Relaxed structures: P-4m2 HgCdTe2(100) [zincblende (110)] on P-4m2 InGaAs2(112) [zincblende (110)]

3 cells of HgCdTe2(100) on 2 of InGaAs2(112), with [011] along [11-1]; the film is strained by +4.0% and +3.1% in the plane and −3.0% along its normal. The learned potential PET-MAD placed the film on the substrate, for up to three pairs of terminations. DFT then relaxed up to 6 Å on each side of the interface, with the rest of the substrate held and the rest of the film rigid, and the same atoms of each slab alone.

The interface (44 As, 15 Cd, 22 Ga, 15 Hg, 22 In and 30 Te atoms), relaxed in r2SCAN+rVV10:
148
Lattice="0 8.3214 0 -11.6777 0 0 0 0 57.6" pbc="T T F"
As -7.367 1.678 6.982
As -1.529 1.678 6.982
As -7.596 6.077 7.143
As -1.758 6.077 7.143
In -6.252 3.92 7.721
In -0.413 3.92 7.721
Ga -6.257 8.002 7.787
Ga -0.419 8.002 7.787
In -8.735 1.801 9.256
In -2.896 1.801 9.256
Ga -8.751 5.968 9.333
Ga -2.912 5.968 9.333
As -10.212 7.96 9.323
As -4.373 7.96 9.323
As -10.202 3.971 9.491
As -4.363 3.971 9.491
As -7.308 5.916 11.374
As -1.469 5.916 11.374
As -7.345 1.921 11.515
As -1.506 1.921 11.515
Ga -5.856 3.903 11.487
Ga -0.017 3.903 11.487
In -5.857 8.094 11.492
In -0.018 8.094 11.492
Ga -8.758 1.857 13.546
Ga -2.919 1.857 13.546
As -10.218 3.852 13.463
As -4.379 3.852 13.463
In -8.758 6.018 13.546
In -2.919 6.018 13.546
As -10.218 8.183 13.63
As -4.379 8.183 13.63
As -7.299 1.804 15.543
As -1.46 1.804 15.543
In -5.839 3.969 15.626
In 0 3.969 15.626
Ga -5.839 8.13 15.626
Ga 0 8.13 15.626
As -7.299 6.135 15.71
As -1.46 6.135 15.71
As -10.218 8.077 17.623
As -4.379 8.077 17.623
In -8.758 1.921 17.707
In -2.919 1.921 17.707
Ga -8.758 6.082 17.707
Ga -2.919 6.082 17.707
As -10.218 4.086 17.79
As -4.379 4.086 17.79
As -7.299 6.028 19.703
As -1.46 6.028 19.703
Ga -5.839 4.033 19.787
Ga 0 4.033 19.787
In -5.839 8.194 19.787
In 0 8.194 19.787
As -7.299 2.038 19.87
As -1.46 2.038 19.87
As -10.218 3.98 21.783
As -4.379 3.98 21.783
Ga -8.758 1.985 21.867
Ga -2.919 1.985 21.867
In -8.758 6.145 21.867
In -2.919 6.145 21.867
As -10.218 8.311 21.951
As -4.379 8.311 21.951
As -7.384 1.914 23.919
As -1.46 1.907 23.888
In -5.899 4.046 23.887
Ga -11.658 8.26 23.928
Ga -5.88 8.282 23.941
In -11.633 4.047 23.996
As -1.394 6.244 23.968
As -7.301 6.251 24.038
Ga -2.989 6.261 25.823
As -4.294 4.18 25.905
As -4.417 8.241 25.917
As -10.205 8.151 25.968
In -2.829 2.026 26.133
Ga -8.738 6.153 26.053
In -8.782 2.008 26.176
As -10.221 4.192 26.236
In -0.461 8.299 27.689
Ga -5.683 4.133 27.881
As -1.849 6.095 27.941
Ga -0.288 4.214 28.015
As -7.273 6.014 28.041
As -6.988 2.012 28.137
In -5.608 8.04 28.261
As -1.59 2.179 28.464
Hg -4.412 3.91 30.036
Hg -8.423 5.369 30.245
Te -11.297 5.049 30.539
Te -7.692 2.56 30.593
Hg -1.728 6.981 30.573
Te -4.125 0.077 30.663
Te -0.052 0.76 32.368
Cd -8.92 0.869 32.61
Cd -0.763 3.458 32.642
Cd -4.876 6.471 32.603
Te -3.617 3.911 32.707
Te -7.704 6.601 32.658
Hg -4.84 2.297 34.785
Te -7.72 2.365 34.784
Te -11.612 5.138 34.784
Hg -8.733 5.07 34.785
Hg -0.948 7.844 34.785
Te -3.827 7.912 34.784
Cd -8.712 0.907 37.019
Te -11.591 0.978 37.021
Cd -0.927 3.681 37.019
Te -3.806 3.752 37.021
Te -7.698 6.525 37.021
Cd -4.82 6.455 37.019
Hg -4.84 2.297 39.257
Te -7.72 2.365 39.256
Te -11.612 5.138 39.256
Hg -8.733 5.07 39.257
Hg -0.948 7.844 39.257
Te -3.827 7.912 39.256
Cd -8.712 0.907 41.491
Te -11.591 0.978 41.493
Cd -0.927 3.681 41.491
Te -3.806 3.752 41.493
Te -7.698 6.525 41.493
Cd -4.82 6.455 41.491
Hg -4.84 2.297 43.729
Te -7.72 2.365 43.727
Te -11.612 5.138 43.727
Hg -8.733 5.07 43.729
Hg -0.948 7.844 43.729
Te -3.827 7.912 43.727
Cd -8.712 0.907 45.963
Te -11.591 0.978 45.964
Cd -0.927 3.681 45.963
Te -3.806 3.752 45.964
Te -7.698 6.525 45.964
Cd -4.82 6.455 45.963
Te -7.678 2.399 48.173
Te -11.571 5.173 48.173
Te -3.785 7.947 48.173
Hg -4.787 2.348 48.297
Hg -8.679 5.122 48.297
Hg -0.894 7.896 48.297
Cd -8.963 0.542 49.828
Cd -1.178 3.316 49.828
Cd -5.07 6.09 49.828
Te -11.644 0.898 50.598
Te -3.859 3.672 50.598
Te -7.752 6.446 50.598

The strained slab of P-4m2 HgCdTe2(100) [zincblende (110)] alone (15 Cd, 15 Hg and 30 Te atoms), relaxed in r2SCAN+rVV10:
60
Lattice="0 8.3214 0 -11.6777 0 0 0 0 33.6" pbc="T T F"
Te -7.791 2.287 6.593
Te -0.005 5.062 6.591
Te -3.898 7.83 6.593
Hg -5.114 1.919 7.329
Hg -9.008 4.695 7.328
Hg -1.223 7.471 7.331
Cd -8.723 0.94 8.906
Cd -0.941 3.716 8.905
Cd -4.834 6.485 8.905
Te -11.598 1.021 8.966
Te -3.815 3.791 8.964
Te -7.709 6.565 8.965
Hg -4.861 2.291 11.197
Te -7.74 2.359 11.195
Te -11.633 5.133 11.195
Hg -8.753 5.065 11.197
Hg -0.968 7.839 11.197
Te -3.848 7.907 11.195
Cd -8.733 0.902 13.43
Te -11.611 0.972 13.432
Te -3.826 3.746 13.432
Cd -0.948 3.675 13.43
Cd -4.84 6.449 13.43
Te -7.719 6.52 13.432
Hg -4.861 2.291 15.668
Te -7.74 2.359 15.667
Te -11.633 5.133 15.667
Hg -8.753 5.065 15.668
Hg -0.968 7.839 15.668
Te -3.848 7.907 15.667
Cd -8.733 0.902 17.902
Te -11.611 0.972 17.904
Te -3.826 3.746 17.904
Cd -0.948 3.675 17.902
Cd -4.84 6.449 17.902
Te -7.719 6.52 17.904
Hg -4.861 2.291 20.14
Te -7.74 2.359 20.138
Te -11.633 5.133 20.138
Hg -8.753 5.065 20.14
Hg -0.968 7.839 20.14
Te -3.848 7.907 20.138
Cd -8.733 0.902 22.374
Te -11.611 0.972 22.375
Te -3.826 3.746 22.375
Cd -0.948 3.675 22.374
Cd -4.84 6.449 22.374
Te -7.719 6.52 22.375
Te -7.699 2.394 24.584
Te -11.591 5.168 24.584
Te -3.806 7.942 24.584
Hg -4.807 2.342 24.708
Hg -8.7 5.116 24.708
Hg -0.915 7.89 24.708
Cd -8.984 0.537 26.239
Cd -1.198 3.311 26.239
Cd -5.091 6.085 26.239
Te -11.665 0.893 27.009
Te -3.88 3.667 27.009
Te -7.772 6.44 27.009

The interface (44 As, 15 Cd, 22 Ga, 15 Hg, 22 In and 30 Te atoms), relaxed in r2SCAN+rVV10:
148
Lattice="0 8.3214 0 -11.6777 0 0 0 0 57.6" pbc="T T F"
As -7.367 1.678 7.011
As -1.529 1.678 7.011
As -7.596 6.077 7.172
As -1.758 6.077 7.172
In -6.252 3.92 7.75
In -0.413 3.92 7.75
Ga -6.257 8.002 7.815
Ga -0.419 8.002 7.815
In -8.735 1.801 9.285
In -2.896 1.801 9.285
Ga -8.751 5.968 9.362
Ga -2.912 5.968 9.362
As -10.212 7.96 9.351
As -4.373 7.96 9.351
As -10.202 3.971 9.52
As -4.363 3.971 9.52
As -7.308 5.916 11.402
As -1.469 5.916 11.402
As -7.345 1.921 11.544
As -1.506 1.921 11.544
Ga -5.856 3.903 11.516
Ga -0.017 3.903 11.516
In -5.857 8.094 11.521
In -0.018 8.094 11.521
As -10.218 3.852 13.491
As -4.379 3.852 13.491
Ga -8.758 1.857 13.575
Ga -2.919 1.857 13.575
In -8.758 6.018 13.575
In -2.919 6.018 13.575
As -10.218 8.183 13.659
As -4.379 8.183 13.659
As -7.299 1.804 15.571
As -1.46 1.804 15.571
In -5.839 3.969 15.655
In 0 3.969 15.655
As -7.299 6.135 15.739
As -1.46 6.135 15.739
Ga -5.839 8.13 15.655
Ga 0 8.13 15.655
In -8.758 1.921 17.735
In -2.919 1.921 17.735
Ga -8.758 6.082 17.735
Ga -2.919 6.082 17.735
As -10.218 8.077 17.651
As -4.379 8.077 17.651
As -10.218 4.086 17.819
As -4.379 4.086 17.819
As -7.299 6.028 19.732
As -1.46 6.028 19.732
Ga -5.839 4.033 19.815
Ga 0 4.033 19.815
In -5.839 8.194 19.815
In 0 8.194 19.815
As -7.299 2.038 19.899
As -1.46 2.038 19.899
As -10.218 3.98 21.812
As -4.379 3.98 21.812
Ga -8.758 1.985 21.896
Ga -2.919 1.985 21.896
In -8.758 6.145 21.896
In -2.919 6.145 21.896
As -10.218 8.311 21.979
As -4.379 8.311 21.979
As -7.289 1.906 23.913
In -0.059 4.059 23.922
As -1.554 1.927 23.954
In -5.804 4.06 24.016
As -7.246 6.251 24.011
Ga -5.817 8.251 23.954
Ga -0.048 8.292 23.965
As -1.469 6.261 24.071
Ga -8.846 6.282 25.866
As -10.273 8.257 25.943
As -10.16 4.214 25.955
As -4.354 8.127 25.991
In -8.706 2.06 26.119
Ga -2.839 6.123 26.134
In -2.984 2.016 26.202
As -4.399 4.212 26.256
In -6.304 0.003 27.67
Ga -6.123 4.289 28.044
As -7.724 6.141 28.021
As -1.167 2.034 28.119
Ga -11.386 4.109 28.071
As -1.415 5.926 28.145
In -11.553 8.031 28.237
As -7.428 2.237 28.45
Cd -9.881 3.206 29.965
Cd -2.644 5.194 30.328
Cd -7.436 7.269 30.512
Te -10.012 0.111 30.601
Te -1.733 2.506 30.631
Te -5.464 5.078 30.55
Te -5.899 0.763 32.35
Hg -3.054 0.843 32.58
Hg -10.691 6.451 32.569
Te -1.845 6.576 32.639
Hg -6.618 3.46 32.652
Te -9.478 3.894 32.663
Cd -10.659 2.301 34.77
Te -1.86 2.372 34.771
Te -5.753 5.146 34.771
Cd -2.874 5.075 34.77
Cd -6.767 7.849 34.77
Te -9.645 7.919 34.771
Hg -2.894 0.917 37.008
Te -5.774 0.985 37.006
Hg -6.787 3.69 37.008
Te -9.666 3.759 37.006
Hg -10.68 6.464 37.008
Te -1.881 6.532 37.006
Cd -10.659 2.301 39.242
Te -1.86 2.372 39.243
Te -5.753 5.146 39.243
Cd -2.874 5.075 39.242
Cd -6.767 7.849 39.242
Te -9.645 7.919 39.243
Hg -2.894 0.917 41.48
Te -5.774 0.985 41.478
Hg -6.787 3.69 41.48
Te -9.666 3.759 41.478
Hg -10.68 6.464 41.48
Te -1.881 6.532 41.478
Cd -10.659 2.301 43.714
Te -1.86 2.372 43.715
Te -5.753 5.146 43.715
Cd -2.874 5.075 43.714
Cd -6.767 7.849 43.714
Te -9.645 7.919 43.715
Te -5.774 0.985 45.95
Te -9.666 3.759 45.95
Te -1.881 6.532 45.95
Hg -2.894 0.917 45.951
Hg -6.787 3.69 45.951
Hg -10.68 6.464 45.951
Cd -10.652 2.339 48.237
Te -1.848 2.419 48.18
Cd -2.867 5.113 48.237
Te -5.74 5.193 48.18
Cd -6.76 7.886 48.237
Te -9.633 7.966 48.18
Hg -3.15 0.543 49.815
Hg -7.043 3.317 49.815
Hg -10.935 6.09 49.815
Te -5.828 0.905 50.55
Te -9.72 3.679 50.55
Te -1.935 6.452 50.55

The strained slab of P-4m2 HgCdTe2(100) [zincblende (110)] alone (15 Cd, 15 Hg and 30 Te atoms), relaxed in r2SCAN+rVV10:
60
Lattice="0 8.3214 0 -11.6777 0 0 0 0 33.6" pbc="T T F"
Te -1.937 2.33 6.594
Te -5.829 5.104 6.594
Te -9.722 7.879 6.596
Cd -10.934 1.977 7.361
Cd -3.147 4.75 7.361
Cd -7.041 7.523 7.362
Hg -2.866 1.005 8.894
Hg -6.758 3.778 8.895
Hg -10.653 6.553 8.896
Te -5.759 1.055 9.018
Te -9.652 3.83 9.018
Te -1.868 6.603 9.017
Cd -10.685 2.338 11.226
Te -1.885 2.409 11.227
Cd -2.9 5.112 11.226
Te -5.778 5.183 11.227
Cd -6.792 7.886 11.226
Te -9.671 7.957 11.227
Te -5.799 1.022 13.462
Hg -2.92 0.954 13.463
Hg -6.812 3.728 13.463
Te -9.692 3.796 13.462
Hg -10.705 6.502 13.463
Te -1.907 6.57 13.462
Cd -10.685 2.338 15.697
Te -1.885 2.409 15.699
Cd -2.9 5.112 15.697
Te -5.778 5.183 15.699
Cd -6.792 7.886 15.697
Te -9.671 7.957 15.699
Te -5.799 1.022 17.933
Hg -2.92 0.954 17.935
Hg -6.812 3.728 17.935
Te -9.692 3.796 17.933
Hg -10.705 6.502 17.935
Te -1.907 6.57 17.933
Cd -10.685 2.338 20.169
Te -1.885 2.409 20.17
Cd -2.9 5.112 20.169
Te -5.778 5.183 20.17
Cd -6.792 7.886 20.169
Te -9.671 7.957 20.17
Te -5.799 1.022 22.405
Hg -2.92 0.954 22.407
Hg -6.812 3.728 22.407
Te -9.692 3.796 22.405
Hg -10.705 6.502 22.407
Te -1.907 6.57 22.405
Te -1.873 2.456 24.636
Te -5.766 5.23 24.636
Te -9.658 8.004 24.636
Cd -10.678 2.376 24.693
Cd -2.893 5.15 24.693
Cd -6.785 7.924 24.693
Hg -3.176 0.58 26.271
Hg -7.068 3.354 26.271
Hg -10.961 6.128 26.271
Te -5.853 0.942 27.006
Te -9.746 3.716 27.006
Te -1.961 6.49 27.006
